Relaxed point defects in FeNi (P4/mmm)

Each is one defect in a periodic cell, named by the atoms that it adds and removes. Nearby atoms may have rearranged, and its site needn't be the most stable one. Unless it was free, the lattice is the bulk crystal's, which may come from another functional.

One Fe vacancy (Fe31Ni32, net moment 110.4 μB), relaxed in r2SCAN:
63
Lattice="5.026 5.026 -7.0667 5.026 -5.026 -7.0667 -5.026 -5.026 -7.0667" pbc="T T T"
Ni 3.778 -3.778 -19.41
Ni 1.243 -6.293 -15.87
Ni 1.243 -3.759 -15.87
Ni 3.768 -3.768 -15.905
Ni 3.759 -1.243 -15.87
Ni 6.293 -1.243 -15.87
Fe 2.534 -5.026 -14.133
Fe 2.516 -2.516 -14.133
Fe 5.026 -2.534 -14.133
Ni 1.243 -6.293 -12.397
Ni 1.243 -3.759 -12.397
Ni 3.768 -3.768 -12.362
Ni 3.759 -1.243 -12.397
Ni 6.293 -1.243 -12.397
Ni -1.248 -1.248 -12.344
Ni 1.248 -1.248 -12.344
Ni 1.248 1.248 -12.344
Fe 0 -7.511 -10.579
Fe -2.485 -5.026 -10.622
Fe 0 -5.026 -10.6
Fe 2.485 -5.026 -10.622
Fe 0 -2.541 -10.579
Fe 2.513 -2.513 -10.6
Fe 5.026 -2.485 -10.622
Fe 0 0 -10.597
Fe 2.541 0 -10.579
Fe 5.026 0 -10.6
Fe 7.511 0 -10.579
Fe 5.026 2.485 -10.622
Ni 3.778 -3.778 -8.857
Ni -1.267 -3.783 -8.803
Ni 1.267 -3.783 -8.803
Ni -1.258 -1.258 -8.838
Ni 1.258 -1.258 -8.838
Ni 3.783 -1.267 -8.803
Ni 1.258 1.258 -8.838
Ni 3.783 1.267 -8.803
Fe -2.683 -5.026 -7.067
Fe 0 -5.026 -7.067
Fe 2.683 -5.026 -7.067
Fe 5.026 -2.683 -7.067
Fe -2.51 -2.51 -7.067
Fe 0 -2.492 -7.067
Fe 2.51 -2.51 -7.067
Fe 0 0 -7.067
Fe 2.492 0 -7.067
Fe 5.026 0 -7.067
Fe 2.51 2.51 -7.067
Fe 5.026 2.683 -7.067
Ni -1.267 -3.783 -5.33
Ni 1.267 -3.783 -5.33
Ni -1.258 -1.258 -5.296
Ni 1.258 -1.258 -5.296
Ni 3.783 -1.267 -5.33
Ni 1.258 1.258 -5.296
Ni 3.783 1.267 -5.33
Fe -2.513 -2.513 -3.533
Fe 2.513 -2.513 -3.533
Fe 0 0 -3.536
Fe 2.513 2.513 -3.533
Ni -1.248 -1.248 -1.79
Ni 1.248 -1.248 -1.79
Ni 1.248 1.248 -1.79

One Ni vacancy (Fe32Ni31, net moment 112.1 μB), relaxed in r2SCAN:
63
Lattice="5.026 5.026 -7.0667 5.026 -5.026 -7.0667 -5.026 -5.026 -7.0667" pbc="T T T"
Ni 1.256 -6.289 -15.868
Ni 3.776 -3.769 -15.932
Ni 1.256 -1.25 -15.868
Fe 5.043 -2.53 -14.156
Fe -0.009 -7.53 -14.079
Fe 2.528 -5.014 -14.138
Fe 2.528 -2.525 -14.138
Fe -0.009 -0.009 -14.079
Fe 2.522 -0.009 -14.079
Fe 5.038 -0.015 -14.138
Fe 7.527 -0.015 -14.138
Ni 1.256 -6.264 -12.367
Ni 1.256 -3.769 -12.367
Ni 3.781 -3.769 -12.367
Ni 1.256 -1.275 -12.367
Ni 3.779 -1.266 -12.367
Ni 6.282 -1.268 -12.367
Fe -0.009 -7.53 -10.654
Fe -0.009 -0.009 -10.654
Fe 2.522 -0.009 -10.654
Fe -0.015 -5.014 -10.596
Fe 2.528 -5.014 -10.596
Fe -0.015 -2.525 -10.596
Fe 2.528 -2.525 -10.596
Fe 5.043 -2.53 -10.577
Fe 5.038 -0.015 -10.596
Fe 7.527 -0.015 -10.596
Ni 1.256 -6.289 -8.865
Ni 1.256 -1.25 -8.865
Ni 1.256 1.256 -8.931
Ni 3.763 1.256 -8.865
Ni -1.256 -6.282 -8.833
Ni -1.263 -3.769 -8.802
Ni 1.256 -3.769 -8.833
Ni 3.776 -3.769 -8.802
Ni -1.256 -1.256 -8.833
Ni 3.769 -1.256 -8.833
Ni 6.282 1.256 -8.833
Ni -3.769 -3.769 -8.735
Fe 0.012 -2.498 -7.071
Fe 2.501 -2.498 -7.071
Fe 0.017 0.017 -7.089
Fe 2.496 0.017 -7.089
Fe 5.011 0.012 -7.071
Fe 2.496 2.496 -7.089
Fe 5.011 2.501 -7.071
Fe -2.504 -2.504 -7.013
Ni -1.238 -3.769 -5.3
Ni 1.256 -3.769 -5.3
Ni 3.751 -3.769 -5.3
Ni -1.247 -1.247 -5.3
Ni 1.256 -1.245 -5.3
Ni 3.76 -1.247 -5.3
Ni 1.256 1.256 -5.3
Ni 3.758 1.256 -5.3
Ni 3.76 3.76 -5.3
Fe -2.504 -2.504 -3.588
Fe 0.012 -2.498 -3.529
Fe 2.501 -2.498 -3.529
Fe 0.017 0.017 -3.511
Fe 2.496 0.017 -3.511
Fe 2.496 2.496 -3.511
Ni -1.256 -1.256 -1.767
